Relaxed structures from a DFT study of interstitial Cu at the Ga core of the 30° Shockley partial in GaAs (F-43m)

They can include metastable forms and reference structures, such as a clean host or a free molecule. Learned potentials proposed many of the starting structures, and made any amorphous part.

The defect in the perfect supercell (As288CuGa288, charge -3, net moment 0.6 μB), relaxed in r2SCAN:
577
Lattice="20.8284 -19.6372 0 20.8284 19.6372 0 0 0 16.0337" pbc="T T T"
Ga 20.834 -19.625 0
As 20.832 -17.174 -0.001
Ga 23.144 -16.358 0
As 16.201 -13.908 -0.001
As 23.143 -13.905 -0.001
Ga 18.515 -13.09 0.001
Ga 25.456 -13.09 0
As 11.572 -10.636 -0.001
As 18.515 -10.636 -0.001
As 25.452 -10.636 -0.001
Ga 13.885 -9.818 0
Ga 20.828 -9.817 0.002
Ga 27.763 -9.818 0
As 13.885 -7.364 -0.001
As 20.826 -7.363 -0.001
Ga 9.257 -6.545 0.001
Ga 16.199 -6.547 0
Ga 23.138 -6.543 -0.001
Ga 30.065 -6.527 -0.002
As 9.257 -4.091 -0.001
As 16.2 -4.094 -0.001
As 23.143 -4.089 -0.001
As 37.044 -4.062 -0.001
Ga 4.627 -3.276 0.001
Ga 11.571 -3.274 0.001
Ga 18.512 -3.272 -0.001
Ga 25.455 -3.269 0.001
Ga 32.398 -3.26 0.001
As 4.625 -0.824 0
As 11.572 -0.82 -0.001
As 18.513 -0.818 -0.001
As 25.457 -0.815 0
As 32.4 -0.809 -0.002
As 39.351 -0.802 -0.001
Ga 6.937 -0.009 0
Ga 13.887 -0.004 0.001
Ga 20.827 0.001 0
Ga 27.769 0.007 -0.001
Ga 34.717 0.005 0.001
As 6.935 2.442 0.001
As 13.887 2.449 0
As 20.827 2.455 -0.001
As 27.771 2.461 -0.001
As 34.715 2.458 -0.002
Ga 9.246 3.254 0.001
Ga 16.199 3.27 0.002
Ga 23.14 3.275 0
Ga 30.085 3.276 0
Ga 37.029 3.276 0.001
As 9.239 5.703 0
As 16.203 5.725 0
As 23.142 5.729 -0.001
As 30.086 5.73 0
Ga 18.517 6.545 0.002
Ga 32.4 6.548 0
Ga 25.456 6.55 0
As 11.573 8.937 0.002
As 18.519 8.999 0
Ga 13.9 9.811 0.002
Ga 20.832 9.822 0.001
Ga 27.769 9.821 0
As 13.95 12.297 0.001
As 20.834 12.275 0.001
As 27.773 12.274 -0.001
Ga 16.291 13.128 -0.001
Ga 23.146 13.092 0.001
As 23.144 15.545 0.001
Ga 18.527 16.384 0
Ga 19.674 -16.36 2.006
As 19.673 -13.907 2.003
As 26.611 -13.912 2.003
Ga 15.042 -13.09 2.004
Ga 21.986 -13.089 2.006
As 15.043 -10.636 2.003
As 21.987 -10.635 2.005
As 28.919 -10.639 2.001
Ga 10.413 -9.817 2.004
Ga 17.356 -9.819 2.004
Ga 24.299 -9.815 2.007
As 10.414 -7.363 2.003
As 17.354 -7.365 2.003
As 24.295 -7.361 2.002
As 31.22 -7.346 2.039
Ga 12.727 -6.545 2.005
Ga 19.667 -6.545 2.003
Ga 26.606 -6.542 2.007
Ga 33.568 -6.531 2.019
As 5.788 -4.091 2.004
As 12.729 -4.092 2.004
As 19.67 -4.091 2.003
As 26.614 -4.088 2.005
As 33.558 -4.079 2.001
Ga 8.102 -3.273 2.006
Ga 15.044 -3.275 2.005
Ga 21.983 -3.271 2.004
Ga 28.924 -3.262 2.008
Ga 35.877 -3.264 2.008
As 1.158 -0.816 2.003
As 8.1 -0.82 2.003
As 15.044 -0.822 2.004
As 21.983 -0.817 2.003
As 28.927 -0.81 2.003
As 35.874 -0.812 2.003
Ga 3.471 0 2.005
Ga 10.414 -0.004 2.006
Ga 17.357 -0.001 2.006
Ga 24.296 0.003 2.004
Ga 31.241 0.004 2.006
Ga 38.188 0.006 2.005
As 10.416 2.45 2.004
As 3.47 2.454 2.003
As 17.359 2.454 2.005
As 24.298 2.457 2.003
As 31.243 2.458 2.004
As 38.188 2.459 2.004
Ga 5.783 3.271 2.005
Ga 12.736 3.254 2.015
Ga 19.672 3.274 2.005
Ga 26.611 3.279 2.003
Ga 33.557 3.276 2.005
As 12.737 5.704 2.016
As 19.674 5.728 2.005
As 26.612 5.732 2.003
As 33.557 5.729 2.003
Ga 8.096 6.539 2.007
Ga 15.045 6.539 2.006
Ga 21.987 6.548 2.006
Ga 28.926 6.549 2.005
As 15.046 8.998 2.012
As 21.989 9.002 2.004
As 28.927 9.002 2.002
Ga 10.406 9.807 2.018
Ga 17.364 9.819 2.005
Ga 24.302 9.823 2.005
As 17.383 12.272 2.018
As 24.304 12.276 2.005
Ga 19.691 13.093 2.016
Ga 26.617 13.093 2.005
As 19.674 15.548 2.003
Ga 21.987 16.367 2.005
As 20.829 -17.182 4.009
Ga 23.142 -16.364 4.009
As 16.2 -13.907 4.008
As 23.142 -13.91 4.009
Ga 18.514 -13.09 4.008
Ga 25.455 -13.092 4.008
As 11.571 -10.635 4.007
As 18.513 -10.636 4.007
As 25.456 -10.637 4.01
Ga 13.885 -9.818 4.009
Ga 20.825 -9.816 4.008
Ga 27.767 -9.818 4.013
As 13.885 -7.364 4.006
As 20.823 -7.362 4.006
As 27.747 -7.365 4.017
Ga 9.259 -6.545 4.009
Ga 16.197 -6.546 4.008
Ga 23.137 -6.544 4.009
As 9.259 -4.092 4.009
As 16.201 -4.092 4.008
As 23.14 -4.09 4.007
As 30.08 -4.063 4.016
As 37.032 -4.089 4.009
Ga 4.629 -3.271 4.009
Ga 11.572 -3.275 4.01
Ga 18.514 -3.272 4.01
Ga 25.453 -3.269 4.01
Ga 32.399 -3.265 4.013
As 4.63 -0.817 4.008
As 11.573 -0.822 4.009
As 18.515 -0.818 4.008
As 25.455 -0.815 4.006
As 32.4 -0.813 4.009
As 39.344 -0.816 4.008
Ga 0.001 0.002 4.009
Ga 6.943 0 4.009
Ga 13.89 -0.01 4.014
Ga 20.828 0.002 4.009
Ga 27.768 0.008 4.009
Ga 34.714 0.006 4.008
As 13.892 2.441 4.016
As 6.943 2.454 4.008
As 20.83 2.456 4.008
As 27.768 2.461 4.006
As 34.714 2.459 4.008
Ga 9.257 3.27 4.009
Ga 16.201 3.27 4.01
Ga 23.143 3.276 4.009
Ga 30.083 3.277 4.009
Ga 37.028 3.277 4.008
As 9.257 5.725 4.009
As 16.202 5.725 4.01
As 23.144 5.73 4.008
As 30.086 5.731 4.007
Ga 11.572 6.538 4.011
Ga 18.516 6.546 4.011
Ga 32.399 6.548 4.009
Ga 25.457 6.551 4.008
As 11.579 8.996 4.014
As 18.516 9.001 4.009
As 25.459 9.005 4.008
Ga 13.889 9.818 4.016
Ga 20.83 9.821 4.009
Ga 27.772 9.821 4.009
As 13.893 12.27 4.014
As 20.844 12.274 4.016
As 27.774 12.274 4.009
Ga 16.208 13.095 4.012
Ga 23.154 13.094 4.014
As 23.145 15.549 4.008
Ga 18.518 16.367 4.009
Ga 30.043 -6.513 4.063
Ga 19.669 -16.364 6.012
As 19.668 -13.91 6.012
As 26.614 -13.909 6.011
Ga 15.041 -13.089 6.013
Ga 21.981 -13.091 6.012
As 15.043 -10.636 6.012
As 21.981 -10.637 6.012
As 28.929 -10.637 6.014
Ga 10.416 -9.817 6.013
Ga 17.357 -9.818 6.013
Ga 24.294 -9.816 6.013
As 10.417 -7.363 6.012
As 17.353 -7.365 6.009
As 24.284 -7.363 6.016
As 31.244 -7.365 6.02
Ga 12.729 -6.546 6.012
Ga 19.664 -6.545 6.011
Ga 26.593 -6.543 6.019
Ga 33.556 -6.542 6.017
As 5.787 -4.09 6.012
As 12.731 -4.092 6.013
As 19.672 -4.091 6.012
As 26.61 -4.087 6.013
As 33.557 -4.089 6.013
Ga 8.101 -3.272 6.013
Ga 15.046 -3.278 6.016
Ga 21.985 -3.27 6.013
Ga 28.92 -3.252 6.019
Ga 35.871 -3.269 6.013
As 1.16 -0.816 6.012
As 8.101 -0.818 6.012
As 15.046 -0.826 6.015
As 21.986 -0.816 6.011
As 28.922 -0.801 6.016
As 35.87 -0.816 6.011
Ga 3.474 0.001 6.014
Ga 10.415 -0.001 6.014
Ga 17.357 -0.001 6.013
Ga 24.299 0.004 6.013
Ga 31.238 0.006 6.013
Ga 38.184 0.001 6.013
As 3.474 2.456 6.012
As 10.415 2.453 6.012
As 17.36 2.454 6.013
As 24.301 2.458 6.012
As 31.242 2.46 6.012
As 38.184 2.455 6.012
Ga 5.788 3.273 6.015
Ga 12.73 3.269 6.014
Ga 19.673 3.273 6.014
Ga 26.613 3.282 6.011
Ga 33.556 3.278 6.013
As 12.731 5.723 6.012
As 19.673 5.727 6.013
As 26.615 5.735 6.01
As 33.556 5.731 6.012
Ga 8.099 6.544 6.015
Ga 15.044 6.543 6.015
Ga 21.986 6.547 6.015
Ga 28.929 6.549 6.013
As 15.048 8.999 6.017
As 21.987 9.001 6.012
As 28.931 9.002 6.012
Ga 10.413 9.819 6.017
Ga 17.361 9.821 6.015
Ga 24.3 9.822 6.013
As 17.363 12.275 6.013
As 24.309 12.275 6.016
Ga 19.677 13.094 6.015
Ga 26.62 13.093 6.016
As 19.675 15.548 6.013
Ga 21.989 16.367 6.014
As 20.827 -17.181 8.015
Ga 23.141 -16.363 8.016
As 16.199 -13.909 8.016
As 23.141 -13.908 8.015
Ga 18.512 -13.091 8.017
Ga 25.455 -13.09 8.017
As 11.572 -10.634 8.016
As 18.513 -10.638 8.017
As 25.453 -10.636 8.015
Ga 13.885 -9.817 8.017
Ga 20.825 -9.818 8.018
Ga 27.765 -9.813 8.016
As 13.886 -7.364 8.016
As 20.814 -7.365 8.015
As 27.766 -7.359 8.015
Ga 9.262 -6.544 8.018
Ga 16.2 -6.549 8.017
Ga 23.122 -6.543 8.015
Ga 30.082 -6.542 8.016
As 9.259 -4.09 8.016
As 16.203 -4.098 8.016
As 23.14 -4.089 8.017
As 30.08 -4.087 8.015
As 37.029 -4.089 8.016
Ga 4.631 -3.272 8.018
Ga 11.573 -3.273 8.018
Ga 18.513 -3.273 8.017
Ga 25.453 -3.268 8.018
Ga 32.393 -3.268 8.017
As 4.631 -0.818 8.017
As 11.574 -0.819 8.016
As 18.515 -0.819 8.016
As 25.455 -0.813 8.017
As 32.398 -0.814 8.015
As 39.343 -0.816 8.016
Ga 0 0.002 8.016
Ga 6.945 0 8.018
Ga 13.888 -0.002 8.018
Ga 20.829 0.001 8.017
Ga 27.764 0.022 8.015
Ga 34.713 0.003 8.017
As 6.945 2.454 8.018
As 13.888 2.452 8.016
As 20.83 2.454 8.016
As 27.768 2.472 8.016
As 34.713 2.456 8.016
Ga 9.258 3.272 8.018
Ga 16.201 3.272 8.018
Ga 23.142 3.275 8.017
Ga 30.084 3.279 8.017
Ga 37.026 3.274 8.018
As 9.258 5.726 8.017
As 16.204 5.726 8.017
As 23.145 5.729 8.016
As 30.086 5.732 8.017
Ga 11.573 6.543 8.016
Ga 18.517 6.546 8.019
Ga 25.457 6.55 8.017
Ga 32.4 6.55 8.017
As 11.573 8.999 8.018
As 18.518 9.001 8.017
As 25.458 9.003 8.015
Ga 13.885 9.82 8.018
Ga 20.832 9.821 8.019
Ga 27.772 9.821 8.017
As 13.888 12.274 8.017
As 20.834 12.275 8.018
As 27.779 12.274 8.016
Ga 16.203 13.094 8.016
Ga 23.148 13.094 8.019
As 23.147 15.548 8.017
Ga 18.514 16.367 8.016
Ga 19.671 -16.363 10.022
As 19.67 -13.909 10.02
As 26.613 -13.91 10.019
Ga 15.041 -13.09 10.021
Ga 21.983 -13.091 10.021
As 15.042 -10.636 10.02
As 21.985 -10.637 10.021
As 28.926 -10.637 10.018
Ga 10.414 -9.816 10.021
Ga 17.355 -9.819 10.022
Ga 24.297 -9.816 10.021
Ga 31.239 -9.818 10.019
As 10.416 -7.363 10.021
As 17.353 -7.367 10.022
As 24.282 -7.362 10.013
As 31.246 -7.365 10.005
Ga 12.729 -6.545 10.022
Ga 19.663 -6.545 10.022
Ga 26.592 -6.543 10.013
Ga 33.556 -6.541 10.02
As 5.791 -4.09 10.021
As 12.731 -4.092 10.02
As 19.669 -4.091 10.021
As 26.612 -4.088 10.019
As 33.557 -4.087 10.018
Ga 8.104 -3.272 10.022
Ga 15.045 -3.277 10.02
Ga 21.982 -3.27 10.021
Ga 28.92 -3.251 10.013
Ga 35.872 -3.268 10.021
As 1.157 -0.817 10.02
As 8.103 -0.818 10.021
As 15.048 -0.826 10.016
As 21.984 -0.817 10.021
As 28.922 -0.8 10.014
As 35.872 -0.815 10.02
Ga 3.471 0.001 10.021
Ga 10.417 -0.001 10.022
Ga 17.358 -0.001 10.022
Ga 24.296 0.004 10.021
Ga 31.239 0.005 10.02
Ga 38.185 0.002 10.022
As 3.47 2.455 10.02
As 10.418 2.454 10.021
As 17.361 2.453 10.021
As 24.299 2.458 10.021
As 31.242 2.459 10.02
As 38.186 2.456 10.02
Ga 5.785 3.273 10.021
Ga 12.733 3.27 10.022
Ga 19.674 3.274 10.021
Ga 26.61 3.283 10.023
Ga 33.556 3.277 10.021
As 12.73 5.725 10.019
As 19.676 5.727 10.02
As 26.613 5.734 10.022
As 33.556 5.73 10.02
Ga 8.098 6.545 10.021
Ga 15.043 6.543 10.022
Ga 21.989 6.547 10.022
Ga 28.927 6.549 10.022
As 15.046 8.999 10.018
As 21.991 9.002 10.021
As 28.928 9.003 10.02
Ga 17.36 9.821 10.021
Ga 24.303 9.822 10.021
As 17.36 12.275 10.019
As 24.31 12.276 10.018
Ga 19.675 13.093 10.022
Ga 26.622 13.093 10.02
As 19.672 15.547 10.02
Ga 21.986 16.366 10.021
As 20.829 -17.182 12.025
Ga 23.142 -16.364 12.026
As 16.199 -13.907 12.024
As 23.141 -13.91 12.024
Ga 18.513 -13.09 12.025
Ga 25.454 -13.091 12.024
As 11.571 -10.635 12.024
As 18.513 -10.637 12.024
As 25.456 -10.637 12.025
Ga 13.885 -9.818 12.026
Ga 20.825 -9.817 12.024
Ga 27.767 -9.818 12.022
As 13.885 -7.364 12.025
As 20.824 -7.363 12.024
As 27.742 -7.365 12.014
Ga 9.259 -6.546 12.026
Ga 16.197 -6.546 12.027
Ga 23.136 -6.544 12.024
Ga 30.037 -6.51 11.957
As 9.259 -4.093 12.025
As 16.201 -4.093 12.025
As 23.14 -4.09 12.023
As 30.078 -4.061 12.014
As 37.031 -4.088 12.024
Ga 4.629 -3.271 12.025
Ga 11.572 -3.275 12.025
Ga 18.513 -3.272 12.027
Ga 25.452 -3.268 12.022
Ga 32.399 -3.266 12.021
As 4.63 -0.817 12.024
As 11.574 -0.822 12.025
As 18.515 -0.818 12.025
As 25.455 -0.814 12.024
As 32.399 -0.813 12.023
As 39.344 -0.816 12.025
Ga 0.002 0.002 12.026
Ga 6.944 0.001 12.025
Ga 13.89 -0.01 12.02
Ga 20.828 0.002 12.026
Ga 27.768 0.008 12.024
Ga 34.713 0.006 12.024
As 13.892 2.441 12.019
As 6.943 2.455 12.024
As 20.83 2.456 12.025
As 27.769 2.46 12.024
As 34.714 2.459 12.023
Ga 9.257 3.27 12.027
Ga 16.2 3.271 12.024
Ga 23.143 3.276 12.027
Ga 30.082 3.277 12.025
Ga 37.027 3.277 12.025
As 9.258 5.726 12.024
As 16.202 5.725 12.024
As 23.145 5.729 12.026
As 30.085 5.73 12.024
Ga 11.572 6.539 12.026
Ga 18.516 6.545 12.023
Ga 32.399 6.548 12.026
Ga 25.457 6.552 12.027
As 11.576 8.998 12.021
As 18.516 9 12.023
As 25.459 9.005 12.025
Ga 13.888 9.818 12.023
Ga 20.83 9.821 12.024
Ga 27.772 9.821 12.026
As 13.892 12.271 12.021
As 20.843 12.274 12.019
As 27.775 12.274 12.025
Ga 16.208 13.095 12.026
Ga 23.153 13.094 12.02
As 23.145 15.549 12.023
Ga 18.518 16.367 12.027
Ga 19.672 -16.362 14.029
As 19.67 -13.909 14.028
As 26.613 -13.909 14.027
Ga 15.042 -13.089 14.03
Ga 21.984 -13.09 14.029
As 15.044 -10.636 14.029
As 21.983 -10.636 14.028
As 28.923 -10.638 14.031
Ga 10.415 -9.817 14.03
Ga 17.357 -9.818 14.03
Ga 24.296 -9.817 14.028
As 10.415 -7.364 14.03
As 17.356 -7.364 14.028
As 24.294 -7.363 14.027
As 31.211 -7.338 13.979
Ga 12.727 -6.546 14.03
Ga 19.668 -6.545 14.03
Ga 26.603 -6.54 14.027
Ga 33.565 -6.531 14.018
As 5.786 -4.091 14.028
As 12.73 -4.092 14.029
As 19.673 -4.091 14.029
As 26.61 -4.087 14.027
As 33.557 -4.079 14.031
Ga 8.099 -3.273 14.029
Ga 15.044 -3.275 14.03
Ga 21.985 -3.27 14.03
Ga 28.921 -3.262 14.027
Ga 35.877 -3.265 14.028
As 1.161 -0.815 14.029
As 8.1 -0.821 14.028
As 15.043 -0.822 14.028
As 21.986 -0.816 14.028
As 28.926 -0.811 14.027
As 35.872 -0.813 14.027
Ga 3.473 0.001 14.03
Ga 10.414 -0.004 14.03
Ga 17.355 -0.001 14.029
Ga 24.299 0.003 14.03
Ga 31.239 0.005 14.028
Ga 38.187 0.004 14.03
As 10.415 2.45 14.029
As 3.473 2.456 14.029
As 17.357 2.454 14.029
As 24.301 2.457 14.03
As 31.242 2.459 14.028
As 38.185 2.458 14.028
Ga 5.786 3.272 14.031
Ga 12.734 3.255 14.022
Ga 19.671 3.274 14.03
Ga 26.614 3.279 14.03
Ga 33.556 3.277 14.029
As 12.74 5.703 14.014
As 19.671 5.728 14.028
As 26.615 5.732 14.029
As 33.557 5.73 14.028
Ga 8.099 6.54 14.029
Ga 15.046 6.54 14.031
Ga 21.985 6.547 14.03
Ga 28.928 6.548 14.03
As 15.047 8.999 14.024
As 21.985 9.002 14.028
As 28.93 9.002 14.029
Ga 10.408 9.811 14.02
Ga 17.365 9.82 14.03
Ga 24.299 9.823 14.029
As 17.385 12.273 14.014
As 24.302 12.276 14.028
Ga 19.691 13.095 14.023
Ga 26.615 13.092 14.03
As 19.677 15.55 14.03
Ga 21.99 16.368 14.03
Cu 32.416 -8.187 16.021
As 27.761 -7.365 16.031
As 30.085 -4.076 16.032
Ga 11.57 6.452 16.031
As 25.455 9.004 16.032
